Relaxed structures from a DFT study of interstitial H in amorphous In-Ga-Zn oxide (In:Ga:Zn = 1:4:1)

They can include metastable forms and reference structures, such as a clean host or a free molecule. Learned potentials proposed many of the starting structures, and made any amorphous part.

A periodic cell (Ga48HIn12O102Zn12, charge -1), relaxed in r2SCAN:
175
Lattice="12.8583 0 0 0 12.8583 0 0 0 12.8583" pbc="T T T"
Ga 1.711 9.182 0.019
O 0.761 7.399 0.051
Ga 6.163 10.145 0.102
O 2.64 10.889 0.085
Ga 11.883 8.131 0.179
Ga 9.672 2.415 0.255
Ga 6.495 6.703 0.336
In 1.713 12.799 0.269
Ga 3.402 5.148 0.584
O 7.462 11.457 0.606
O 6.002 1.179 0.686
O 8.154 5.847 0.7
O 11.04 6.428 0.697
O 11.185 1.541 0.815
Zn 11.655 12.364 0.84
O 6.747 8.505 0.869
O 4.138 3.427 0.951
O 1.478 2.074 1.23
Ga 5.059 12.423 1.256
Zn 7.03 4.294 1.474
Ga 9.013 11.379 1.636
O 3.43 0.368 1.713
O 8.578 2.833 1.691
O 5.151 10.572 1.658
O 2.031 8.835 1.837
Ga 3.154 2.243 1.946
In 12.483 2.717 1.924
O 5.885 5.955 1.936
O 0.502 12.176 1.852
O 11.795 8.72 2.026
Zn 3.61 9.719 2.321
Zn 7.074 1.506 2.353
O 2.975 5.682 2.351
Ga 11.338 5.952 2.444
O 10.964 4.157 2.544
O 10.585 11.953 2.511
O 8.86 9.702 2.57
Ga 0.61 8.135 2.742
In 6.846 8.798 2.923
O 6.446 3.176 3.04
O 0.235 6.316 2.973
O 8.238 12.771 2.983
Ga 4.553 6.455 3.081
O 5.637 0.009 3.173
Ga 9.333 3.525 3.217
Ga 10.37 8.864 3.212
O 4.686 8.303 3.446
Ga 0.331 0.059 3.462
O 10.147 7.015 3.451
O 11.856 1.337 3.582
O 0.621 3.6 3.646
Ga 10.053 0.469 3.69
O 3.743 2.408 3.724
Ga 1.677 5.296 3.76
In 3.731 0.069 4.014
O 3.4 10.738 4.106
Ga 6.972 11.976 4.09
Ga 5.199 3.555 4.247
O 1.791 0.657 4.4
O 9.464 2.108 4.393
O 8.516 4.654 4.351
O 0.51 8.903 4.363
O 6.364 10.259 4.412
O 4.824 5.333 4.511
Ga 8.751 6.402 4.513
O 7.285 7.515 4.507
Zn 1.563 10.454 4.649
Zn 1.966 2.653 4.806
O 12.852 11.695 4.842
H 2.519 4.346 4.859
Zn 12.031 2.806 4.973
O 2.31 6.662 4.997
Ga 4.683 9.578 5.037
O 10.58 9.355 5.068
O 9.998 12.326 5.299
Ga 11.261 11.004 5.458
O 4.543 0.486 5.937
O 11.031 4.156 5.887
O 7.263 12.473 5.871
O 5.413 3.155 6.125
Zn 9.306 3.219 6.076
In 1.099 7.914 6.144
O 9.133 7.038 6.241
In 3.908 6.097 6.269
O 12.076 7.026 6.336
O 4.651 8.168 6.331
O 12.513 1.715 6.503
Ga 10.596 8.068 6.515
O 1.695 9.92 6.519
O 2.304 2.444 6.691
In 7.168 7.568 6.739
O 4.574 10.711 6.674
Ga 4.031 2.015 6.802
Ga 5.672 12.187 6.796
Ga 8.913 12.739 6.761
In 0.457 12.759 6.809
Ga 11.741 5.314 7.081
O 5.893 5.947 7.061
O 11.835 11.265 7.213
Ga 6.434 4.191 7.301
O 8.239 4.313 7.256
O 9.258 1.538 7.432
O 0.581 4.837 7.569
Ga 2.877 10.787 7.561
O 2.253 12.471 7.734
O 2.061 7.298 7.89
O 3.571 4.895 8.008
O 6.59 9.196 8.014
O 9.079 11.327 7.957
In 0.602 2.774 8.087
Ga 4.786 8.74 8.136
O 10.56 8.779 8.213
O 10.642 5.925 8.427
Ga 10.717 10.592 8.491
O 6.309 12.391 8.491
O 4.429 1.923 8.586
Ga 1.926 5.501 8.66
Ga 9 5.185 8.83
O 7.755 6.646 8.8
O 3.349 9.624 8.914
Ga 10.004 2.197 8.985
O 11.519 3.211 8.956
O 0.485 0.878 9.177
O 5.944 4.079 9.177
In 7.483 10.706 9.222
Zn 5.891 6.015 9.302
Ga 4.008 3.59 9.362
O 4.62 7.4 9.428
Ga 5.272 0.62 9.606
O 2.01 3.589 9.568
Ga 1.96 8.258 9.595
Ga 2.083 0.025 9.709
O 8.875 3.506 9.718
In 11.354 7.413 9.847
O 0.192 8.81 9.83
O 3.894 12.326 9.79
O 11.056 10.967 10.235
O 10.603 0.96 10.301
O 2.038 6.435 10.26
O 1.569 11.185 10.252
Ga 8.028 7.491 10.467
O 8.336 9.272 10.486
Zn 7.256 3.294 10.669
O 7.982 12.06 10.732
Ga 12.434 1.098 10.823
Zn 11.578 3.987 10.783
O 12.255 5.779 10.841
O 9.353 6.231 10.774
O 6.187 1.486 10.919
Ga 12.809 10.588 10.88
In 3.677 10.75 11.126
O 3.943 3.242 11.195
O 6.491 6.9 11.309
Ga 4.554 7.74 11.278
O 2.8 8.693 11.348
O 2.25 1.061 11.378
Ga 1.961 2.976 11.405
O 5.357 9.447 11.42
Ga 9.624 12.659 11.352
O 0.067 2.73 11.489
Zn 9.798 9.939 11.564
Ga 0.972 6.036 11.711
O 10.713 8.31 11.656
O 12.679 12.507 11.933
Ga 6.979 0.12 12.142
O 10.209 3.919 12.231
O 5.318 11.925 12.242
O 8.663 1.087 12.336
Ga 5.241 2.636 12.423
O 6.63 3.807 12.402
O 1.869 4.616 12.509
Ga 9.656 5.659 12.54
O 12.839 9.822 12.561
O 4.369 6.526 12.676
O 10.051 11.448 12.764

A periodic cell (Ga48HIn12O102Zn12, charge -1), relaxed in HSE06:
175
Lattice="12.8583 0 0 0 12.8583 0 0 0 12.8583" pbc="T T T"
O 0.756 7.399 0.045
Ga 1.706 9.193 0.012
Ga 6.15 10.15 0.121
O 2.615 10.907 0.058
Ga 11.883 8.127 0.176
Ga 9.673 2.422 0.257
Ga 6.503 6.722 0.338
In 1.694 12.805 0.273
Ga 3.405 5.149 0.577
O 7.46 11.453 0.61
O 5.997 1.177 0.678
O 8.15 5.854 0.688
O 11.028 6.435 0.703
O 11.185 1.566 0.832
Zn 11.642 12.389 0.842
O 4.124 3.421 0.935
O 6.739 8.515 0.901
Ga 5.045 12.43 1.242
O 1.464 2.087 1.261
Zn 7.027 4.295 1.456
O 5.121 10.589 1.648
Ga 9.007 11.377 1.637
O 3.423 0.374 1.694
O 8.583 2.845 1.69
O 2.036 8.836 1.818
Ga 3.152 2.239 1.942
O 5.88 5.954 1.916
O 0.486 12.199 1.854
In 12.481 2.71 1.965
O 11.804 8.71 2.028
Zn 7.067 1.512 2.347
O 2.981 5.692 2.341
Zn 3.613 9.705 2.346
Ga 11.346 5.955 2.442
O 10.972 4.162 2.542
O 10.565 11.969 2.507
O 8.87 9.699 2.577
Ga 0.623 8.127 2.727
In 6.861 8.795 2.944
O 6.456 3.184 3.042
O 0.247 6.311 2.959
O 8.226 12.771 2.994
Ga 4.561 6.451 3.068
O 5.627 0.005 3.168
Ga 9.341 3.53 3.212
Ga 10.381 8.861 3.21
Ga 0.332 0.059 3.474
O 10.157 7.018 3.455
O 4.696 8.294 3.451
O 11.854 1.329 3.599
Ga 10.043 0.471 3.694
O 3.764 2.397 3.708
O 0.605 3.603 3.686
Ga 1.684 5.284 3.753
In 3.737 0.063 4.009
O 3.4 10.733 4.119
Ga 6.959 11.982 4.09
Ga 5.199 3.557 4.237
O 8.545 4.665 4.349
O 1.813 0.658 4.357
O 9.467 2.114 4.385
O 0.561 8.877 4.353
O 6.356 10.262 4.401
O 4.841 5.338 4.5
Ga 8.765 6.41 4.519
O 7.303 7.525 4.522
Zn 1.559 10.455 4.676
Zn 1.98 2.642 4.8
H 2.599 4.325 4.776
O 0.001 11.707 4.865
Zn 12.029 2.798 4.998
O 2.292 6.607 5.036
Ga 4.683 9.576 5.041
O 10.615 9.36 5.062
O 9.99 12.325 5.301
Ga 11.262 11.018 5.458
O 4.546 0.485 5.932
O 11.035 4.147 5.919
O 7.254 12.461 5.876
O 5.417 3.167 6.119
Zn 9.3 3.23 6.072
In 1.108 7.901 6.142
O 9.143 7.06 6.24
In 3.926 6.088 6.254
O 12.084 7.026 6.343
O 4.613 8.169 6.332
O 12.555 1.708 6.513
Ga 10.614 8.075 6.512
O 1.677 9.905 6.536
O 2.326 2.47 6.687
O 4.565 10.71 6.671
Ga 4.044 2.017 6.791
In 7.19 7.564 6.758
Ga 5.662 12.18 6.797
Ga 8.905 12.735 6.762
In 0.427 12.746 6.879
Ga 11.746 5.318 7.094
O 5.902 5.963 7.054
O 11.81 11.272 7.218
Ga 6.428 4.204 7.299
O 8.231 4.316 7.258
O 9.262 1.526 7.437
O 0.578 4.838 7.594
Ga 2.869 10.772 7.56
O 2.24 12.451 7.742
O 2.04 7.311 7.902
O 3.58 4.912 8.005
O 6.583 9.186 8.004
O 9.069 11.321 7.955
In 0.616 2.78 8.088
Ga 4.778 8.727 8.131
O 10.572 8.777 8.208
O 10.645 5.926 8.437
Ga 10.702 10.583 8.495
O 6.283 12.362 8.498
O 4.453 1.922 8.571
Ga 1.937 5.516 8.651
Ga 9.003 5.182 8.827
O 7.757 6.638 8.807
O 3.353 9.622 8.912
Ga 10.009 2.195 8.984
O 11.527 3.195 8.959
O 0.487 0.876 9.171
O 5.937 4.088 9.167
In 7.482 10.704 9.216
Ga 4.008 3.582 9.349
Zn 5.894 6.021 9.311
O 4.626 7.407 9.438
Ga 5.263 0.614 9.606
O 2.027 3.583 9.554
Ga 1.949 8.261 9.598
Ga 2.071 0.013 9.724
O 8.874 3.504 9.704
O 0.182 8.801 9.838
O 3.879 12.337 9.818
In 11.355 7.41 9.858
O 11.057 10.961 10.229
O 1.553 11.175 10.243
O 10.601 0.957 10.302
O 2.031 6.437 10.255
Ga 8.031 7.491 10.468
O 8.334 9.271 10.464
Zn 7.248 3.276 10.652
O 7.985 12.053 10.732
Ga 12.434 1.099 10.818
Zn 11.582 3.991 10.784
O 12.253 5.787 10.85
O 9.354 6.239 10.779
O 6.191 1.473 10.911
Ga 12.803 10.575 10.877
In 3.673 10.751 11.131
O 3.946 3.21 11.177
O 6.497 6.922 11.318
Ga 4.543 7.746 11.283
O 2.791 8.698 11.344
O 2.221 1.059 11.386
Ga 1.964 2.975 11.389
Ga 9.617 12.667 11.356
O 0.074 2.732 11.465
O 5.335 9.448 11.451
Zn 9.796 9.942 11.552
Ga 0.975 6.038 11.707
O 10.715 8.315 11.655
O 12.671 12.516 11.933
Ga 6.979 0.114 12.14
O 10.197 3.922 12.224
O 5.325 11.925 12.24
O 8.662 1.092 12.338
Ga 5.239 2.633 12.418
O 6.627 3.795 12.389
O 1.883 4.62 12.487
Ga 9.655 5.661 12.538
O 12.834 9.816 12.555
O 4.367 6.523 12.662
O 10.041 11.454 12.761

A periodic cell (Ga48HIn12O102Zn12, charge -1), relaxed in r2SCAN:
175
Lattice="12.8583 0 0 0 12.8583 0 0 0 12.8583" pbc="T T T"
O 2.62 10.905 0.014
O 0.742 7.42 0.06
Ga 6.149 10.151 0.121
Ga 11.855 8.129 0.18
In 1.756 12.808 0.192
Ga 9.63 2.387 0.283
Ga 6.506 6.717 0.367
O 11.155 1.438 0.589
Ga 3.439 5.183 0.583
O 7.423 11.485 0.632
O 5.974 1.191 0.71
O 1.833 2.109 0.702
O 8.154 5.842 0.719
O 11.009 6.44 0.745
Zn 11.651 12.359 0.805
O 6.742 8.518 0.892
In 12.585 3.021 0.957
O 4.263 3.537 1.032
Ga 5.057 12.414 1.286
Zn 7.035 4.297 1.496
Ga 8.997 11.396 1.639
O 8.598 2.833 1.749
O 5.118 10.559 1.669
O 3.438 0.348 1.777
O 1.986 8.914 1.819
O 0.501 12.288 1.785
Ga 3.244 2.252 1.897
O 5.953 5.998 2.019
O 11.724 8.828 2.007
O 2.999 5.811 2.334
Zn 7.067 1.507 2.373
Zn 3.581 9.722 2.37
Ga 11.28 5.908 2.486
O 10.574 11.944 2.511
O 8.795 9.737 2.595
Ga 0.524 8.283 2.705
O 0.171 6.455 2.923
O 10.938 4.208 2.962
In 6.818 8.802 2.953
O 8.234 12.787 2.989
O 6.43 3.176 3.053
H 0.531 3.611 3.089
Ga 4.606 6.46 3.136
O 5.646 0.014 3.19
Ga 10.296 8.872 3.199
Ga 9.268 3.553 3.313
Ga 0.234 0.102 3.413
O 10.071 7.04 3.44
O 4.653 8.305 3.49
O 11.76 1.322 3.631
Ga 1.653 5.585 3.614
Ga 10.03 0.476 3.699
O 3.659 2.461 3.73
In 3.722 0.082 4.006
O 0.954 3.874 3.952
O 3.389 10.746 4.143
Ga 6.975 11.975 4.102
O 1.762 0.606 4.314
Ga 5.169 3.531 4.254
O 0.632 8.878 4.388
O 6.343 10.268 4.433
O 9.408 2.108 4.479
O 8.374 4.649 4.455
O 4.645 5.272 4.542
Ga 8.708 6.393 4.524
O 7.25 7.528 4.557
Zn 1.549 10.515 4.729
O 12.815 11.704 4.82
Zn 11.713 2.767 4.899
Zn 1.739 2.407 5.009
O 10.6 9.338 5.047
Ga 4.666 9.594 5.073
O 2.208 6.394 5.153
O 9.94 12.306 5.301
Ga 11.225 11.009 5.42
O 4.513 0.508 5.941
O 7.234 12.49 5.876
O 10.984 4.1 6.017
O 5.493 3.156 6.132
Zn 9.21 3.235 6.134
O 9.152 7.018 6.246
In 1.11 7.891 6.182
O 12.832 1.823 6.31
O 12.085 7 6.336
O 4.56 8.169 6.343
In 3.908 6.087 6.376
Ga 10.612 8.056 6.49
O 1.654 9.914 6.582
O 2.467 2.766 6.702
O 4.555 10.723 6.7
Ga 4.098 2.062 6.805
In 7.217 7.562 6.798
Ga 5.646 12.202 6.803
Ga 8.875 12.723 6.776
In 0.343 12.754 6.869
Ga 11.744 5.303 7.117
O 5.907 5.959 7.067
O 11.767 11.271 7.194
Ga 6.439 4.21 7.348
O 9.279 1.512 7.447
O 8.238 4.315 7.368
Ga 2.857 10.8 7.595
O 0.575 4.858 7.66
O 2.232 12.508 7.654
O 2.118 7.267 7.892
O 6.573 9.197 8.008
O 9.042 11.3 7.958
In 0.668 2.798 8.096
O 3.623 4.928 8.139
Ga 4.777 8.72 8.139
O 10.57 8.756 8.19
O 10.662 5.907 8.481
Ga 10.675 10.564 8.484
O 6.34 12.421 8.476
O 4.427 1.921 8.602
Ga 1.944 5.485 8.729
O 7.762 6.653 8.828
Ga 9.016 5.187 8.918
O 3.349 9.602 8.918
Ga 10.007 2.173 8.998
O 11.558 3.14 8.976
O 0.418 0.848 9.081
O 5.958 4.068 9.225
In 7.453 10.706 9.238
Ga 4.006 3.563 9.427
Zn 5.909 6.002 9.378
O 4.643 7.399 9.454
Ga 5.261 0.6 9.602
O 2.021 3.563 9.644
Ga 1.979 8.258 9.597
Ga 2.075 12.854 9.606
O 3.914 12.25 9.672
O 8.937 3.486 9.791
In 11.394 7.414 9.846
O 0.207 8.782 9.815
O 1.562 11.144 10.122
O 11.062 10.929 10.211
O 10.581 0.913 10.29
O 2.027 6.457 10.29
Ga 8.054 7.499 10.49
O 8.363 9.275 10.464
Zn 7.275 3.234 10.67
Ga 12.414 1.061 10.772
Zn 11.562 3.986 10.752
O 9.327 6.179 10.794
O 7.949 12.048 10.755
O 6.163 1.474 10.918
O 12.242 5.766 10.887
Ga 12.819 10.616 10.854
In 3.683 10.75 11.086
O 2.252 0.988 11.193
O 3.964 3.211 11.265
O 6.516 6.919 11.331
Ga 4.587 7.764 11.295
O 2.823 8.691 11.359
O 5.386 9.473 11.411
Ga 9.572 12.694 11.393
O 0.064 2.693 11.52
Ga 2.032 2.883 11.534
Zn 9.829 9.946 11.543
Ga 0.966 6.043 11.741
O 10.683 8.274 11.652
O 12.721 12.464 11.855
Ga 6.928 0.118 12.142
O 8.573 1.13 12.313
O 10.283 3.911 12.324
O 5.274 11.941 12.256
O 6.695 3.795 12.412
Ga 5.283 2.662 12.471
O 1.922 4.66 12.505
O 12.818 9.819 12.524
Ga 9.66 5.648 12.564
O 4.436 6.558 12.714
Ga 1.696 9.199 12.849
O 10.022 11.452 12.757

A periodic cell (Ga48HIn12O102Zn12, charge -1), relaxed in HSE06:
175
Lattice="12.8583 0 0 0 12.8583 0 0 0 12.8583" pbc="T T T"
O 0.738 7.418 0.053
Ga 6.135 10.156 0.142
Ga 11.855 8.118 0.173
In 1.741 12.815 0.185
Ga 9.629 2.394 0.284
Ga 6.503 6.737 0.372
O 11.154 1.453 0.569
Ga 3.448 5.186 0.584
O 7.421 11.481 0.636
O 5.965 1.19 0.707
O 1.864 2.104 0.676
O 8.142 5.851 0.709
O 10.992 6.443 0.751
Zn 11.638 12.385 0.803
O 6.73 8.529 0.925
In 12.601 3.032 0.964
O 4.265 3.537 1.021
Ga 5.046 12.421 1.282
Zn 7.029 4.298 1.484
Ga 8.992 11.393 1.638
O 5.093 10.577 1.664
O 3.437 0.35 1.784
O 8.605 2.845 1.753
O 1.99 8.917 1.802
O 0.49 12.323 1.779
Ga 3.255 2.249 1.887
O 5.94 5.995 2.005
O 11.732 8.818 2.004
O 3.007 5.814 2.335
Zn 7.062 1.513 2.368
Zn 3.583 9.711 2.39
Ga 11.287 5.905 2.485
O 10.555 11.962 2.501
O 8.808 9.734 2.599
Ga 0.535 8.275 2.688
O 0.18 6.451 2.913
O 10.926 4.231 3.008
In 6.835 8.803 2.975
O 8.222 12.787 3
O 6.437 3.181 3.059
H 0.525 3.617 3.109
Ga 4.612 6.461 3.134
O 5.636 0.017 3.194
Ga 10.309 8.869 3.196
Ga 9.265 3.558 3.322
Ga 0.234 0.109 3.418
O 10.08 7.045 3.445
O 4.666 8.302 3.495
Ga 1.659 5.584 3.61
Ga 10.018 0.476 3.703
O 11.751 1.306 3.655
O 3.668 2.468 3.718
O 0.977 3.875 3.949
In 3.72 0.081 4.003
Ga 6.963 11.986 4.107
Ga 5.17 3.535 4.25
O 3.387 10.745 4.153
O 1.771 0.614 4.294
O 0.673 8.85 4.373
O 6.336 10.275 4.423
O 9.408 2.113 4.483
O 8.382 4.662 4.461
O 4.652 5.277 4.539
Ga 8.721 6.402 4.529
O 7.266 7.538 4.568
Zn 1.544 10.502 4.741
O 12.824 11.709 4.824
Zn 11.694 2.75 4.925
Zn 1.747 2.406 5.013
O 10.635 9.346 5.039
Ga 4.667 9.595 5.075
O 2.214 6.375 5.157
O 9.932 12.301 5.3
Ga 11.231 11.025 5.419
O 4.518 0.506 5.937
O 7.228 12.479 5.885
O 5.487 3.17 6.132
Zn 9.197 3.252 6.138
O 10.983 4.088 6.053
O 9.161 7.044 6.243
In 1.12 7.871 6.172
O 12.841 1.818 6.324
O 12.094 6.997 6.34
O 4.534 8.174 6.344
In 3.918 6.09 6.367
Ga 10.631 8.065 6.482
O 1.644 9.888 6.584
O 2.468 2.732 6.714
O 4.547 10.721 6.697
Ga 4.109 2.06 6.801
In 7.236 7.555 6.815
Ga 5.638 12.194 6.805
Ga 8.874 12.723 6.775
In 0.339 12.764 6.893
Ga 11.746 5.306 7.128
O 5.909 5.978 7.063
O 11.761 11.297 7.19
Ga 6.425 4.228 7.353
O 8.221 4.324 7.375
O 9.278 1.503 7.456
Ga 2.846 10.774 7.589
O 0.569 4.851 7.678
O 2.216 12.477 7.659
O 2.11 7.264 7.889
O 6.573 9.189 8.001
O 9.047 11.3 7.955
In 0.668 2.8 8.106
O 3.622 4.923 8.118
Ga 4.777 8.71 8.136
O 10.595 8.764 8.176
O 10.664 5.914 8.49
Ga 10.682 10.565 8.476
O 6.319 12.391 8.482
O 4.453 1.919 8.593
Ga 1.954 5.486 8.719
O 7.763 6.65 8.835
Ga 9.019 5.188 8.922
O 3.351 9.593 8.912
Ga 10.011 2.17 9.002
O 11.563 3.127 8.992
O 0.418 0.846 9.073
O 5.944 4.081 9.222
In 7.467 10.707 9.228
Ga 4 3.552 9.416
Zn 5.918 6.01 9.404
O 4.649 7.405 9.463
Ga 5.255 0.59 9.604
O 2.033 3.558 9.636
Ga 1.975 8.255 9.591
Ga 2.063 12.835 9.609
O 3.903 12.252 9.693
O 8.929 3.482 9.773
In 11.409 7.413 9.849
O 0.206 8.768 9.812
O 1.552 11.129 10.111
O 11.071 10.92 10.198
O 10.578 0.91 10.295
O 2.025 6.457 10.279
O 8.361 9.275 10.447
Ga 8.058 7.502 10.492
Zn 7.267 3.218 10.656
Ga 12.415 1.062 10.769
Zn 11.572 3.988 10.768
O 9.32 6.182 10.798
O 7.953 12.044 10.754
O 6.167 1.459 10.911
O 12.25 5.771 10.89
Ga 12.817 10.617 10.855
In 3.68 10.752 11.091
O 2.225 0.976 11.184
O 3.966 3.174 11.25
O 6.521 6.941 11.339
Ga 4.576 7.773 11.3
O 2.816 8.695 11.354
O 5.364 9.475 11.443
Ga 9.563 12.706 11.403
O 0.073 2.69 11.511
Ga 2.038 2.871 11.536
Zn 9.836 9.948 11.524
O 10.688 8.273 11.643
Ga 0.977 6.043 11.735
O 12.717 12.463 11.846
Ga 6.926 0.111 12.141
O 8.566 1.131 12.323
O 10.253 3.915 12.308
O 5.277 11.943 12.26
O 6.693 3.783 12.401
Ga 5.283 2.658 12.464
O 1.949 4.669 12.486
O 12.815 9.807 12.514
Ga 9.648 5.648 12.565
O 4.439 6.56 12.706
O 10.013 11.453 12.749
Ga 1.69 9.206 12.839
O 2.597 10.922 12.847

A periodic cell (Ga48HIn12O102Zn12, charge -1), relaxed in r2SCAN:
175
Lattice="12.8583 0 0 0 12.8583 0 0 0 12.8583" pbc="T T T"
Ga 1.705 9.295 0.018
O 0.77 7.431 0.081
Ga 6.117 10.132 0.142
Ga 11.899 8.151 0.165
In 1.731 0.004 0.268
Ga 9.718 2.342 0.286
Ga 6.377 6.715 0.39
Ga 3.407 5.1 0.575
O 7.466 11.425 0.574
O 6.012 1.181 0.678
O 11.126 6.386 0.667
Zn 11.697 12.324 0.819
O 11.217 1.495 0.882
O 6.646 8.488 0.896
O 4.117 3.401 1.007
O 8.268 5.866 0.985
O 1.471 2.072 1.185
Ga 5.007 12.459 1.233
Zn 7.003 4.139 1.487
O 5.051 10.638 1.596
Ga 9.037 11.371 1.595
O 3.414 0.419 1.748
O 8.622 2.801 1.713
O 2.121 8.878 1.773
O 0.55 12.086 1.803
O 5.842 5.778 1.888
O 11.902 8.764 2.005
Ga 3.073 2.292 2.083
In 12.534 2.623 2.092
O 2.986 5.692 2.337
Zn 7.081 1.47 2.371
Ga 11.424 5.904 2.414
Zn 3.68 9.693 2.451
O 8.972 9.704 2.486
O 10.639 11.894 2.469
O 11.081 4.108 2.561
Ga 0.707 8.137 2.644
O 0.289 6.325 2.888
Ga 8.375 6.477 2.9
O 8.292 12.768 2.925
Ga 4.561 6.408 3.047
In 7.054 8.666 3.017
O 6.507 3.132 3.129
O 5.662 0.056 3.156
Ga 9.44 3.458 3.236
Ga 10.444 8.838 3.151
O 10.198 6.992 3.281
O 4.679 8.211 3.448
Ga 0.359 12.745 3.445
Ga 10.148 0.43 3.605
O 11.966 1.213 3.601
O 1.057 3.57 3.554
Ga 1.649 5.29 3.63
O 3.738 2.423 3.818
O 8.561 4.912 3.9
In 3.765 0.055 4.036
Ga 7.005 11.979 4.017
O 6.396 10.284 4.204
O 3.499 10.702 4.189
Ga 5.2 3.503 4.278
O 0.875 8.719 4.332
O 1.798 0.527 4.405
O 9.594 2.054 4.385
O 4.849 5.325 4.515
Zn 1.682 10.397 4.744
O 0.027 11.56 4.855
Zn 1.316 2.361 5.034
O 10.703 9.286 4.999
Ga 4.876 9.387 5.112
O 2.168 6.094 5.202
H 6.104 7.209 5.153
O 9.993 12.27 5.229
O 6.481 8.081 5.338
Ga 11.256 10.962 5.43
Zn 9.193 5.146 5.718
O 7.266 12.445 5.829
Zn 10.807 2.329 5.943
O 4.551 0.504 5.964
O 10.91 4.27 5.974
O 9.11 7.081 6.107
O 5.396 3.227 6.186
In 1.229 7.804 6.157
In 3.945 5.976 6.34
O 12.632 1.71 6.392
O 12.13 7.002 6.36
Ga 10.623 8.012 6.437
O 4.064 8.131 6.428
O 1.574 9.906 6.626
O 2.305 2.595 6.664
O 4.653 10.641 6.666
Ga 8.914 12.636 6.718
Ga 4.002 2.048 6.771
Ga 5.678 12.171 6.774
In 0.421 12.649 6.87
O 5.918 6.011 7.134
Ga 11.795 5.321 7.157
In 7.42 7.538 7.152
O 11.72 11.282 7.211
O 8.251 4.427 7.279
O 9.61 1.349 7.364
Ga 6.441 4.245 7.375
Ga 2.913 10.721 7.524
O 0.587 4.811 7.676
O 2.286 12.438 7.68
O 8.981 11.218 7.922
O 1.922 7.262 8.013
In 0.651 2.761 8.116
O 3.577 4.901 8.113
Ga 4.68 8.571 8.16
O 10.52 8.726 8.16
O 6.467 9.122 8.175
O 10.627 5.928 8.478
Ga 10.633 10.53 8.478
O 6.326 12.415 8.466
O 4.383 1.929 8.578
Ga 1.923 5.493 8.774
O 11.526 3.191 8.926
Ga 9.038 5.108 8.935
O 3.335 9.593 8.942
Ga 10.037 2.139 8.968
O 7.796 6.575 8.994
O 0.477 0.843 9.112
O 5.97 4.05 9.237
In 7.394 10.674 9.265
Ga 4.015 3.571 9.408
O 4.605 7.302 9.528
Ga 5.273 0.632 9.574
O 2.016 3.579 9.62
Zn 5.925 5.953 9.577
Ga 1.889 8.283 9.631
Ga 2.098 0.002 9.658
O 8.86 3.395 9.69
O 3.904 12.323 9.745
In 11.37 7.418 9.851
O 0.131 8.828 9.862
O 11.01 10.958 10.206
O 1.534 11.175 10.161
O 10.622 0.943 10.303
O 2.063 6.455 10.361
O 8.344 9.242 10.502
Ga 8.101 7.462 10.64
Zn 7.285 3.188 10.72
O 7.976 12.056 10.705
Ga 12.454 1.074 10.791
Zn 11.585 3.976 10.787
O 12.277 5.765 10.828
O 6.174 1.478 10.915
O 9.351 6.125 10.904
Ga 12.785 10.641 10.862
In 3.697 10.765 11.084
O 2.23 1.061 11.322
O 3.945 3.261 11.25
Ga 4.419 7.766 11.32
Ga 9.622 12.642 11.324
Ga 1.945 2.966 11.443
O 6.566 6.801 11.409
O 2.747 8.738 11.359
O 5.33 9.415 11.44
O 0.055 2.707 11.453
Zn 9.804 9.937 11.566
O 10.674 8.277 11.672
Ga 0.955 6.045 11.77
O 12.685 12.488 11.893
Ga 6.978 0.088 12.139
O 10.197 3.858 12.24
O 5.315 11.943 12.203
O 8.662 1.083 12.307
O 6.637 3.801 12.429
Ga 5.227 2.621 12.468
O 1.846 4.604 12.544
O 12.81 9.843 12.531
Ga 9.709 5.587 12.64
O 4.349 6.53 12.701
O 10.062 11.456 12.735
O 2.61 10.981 12.838
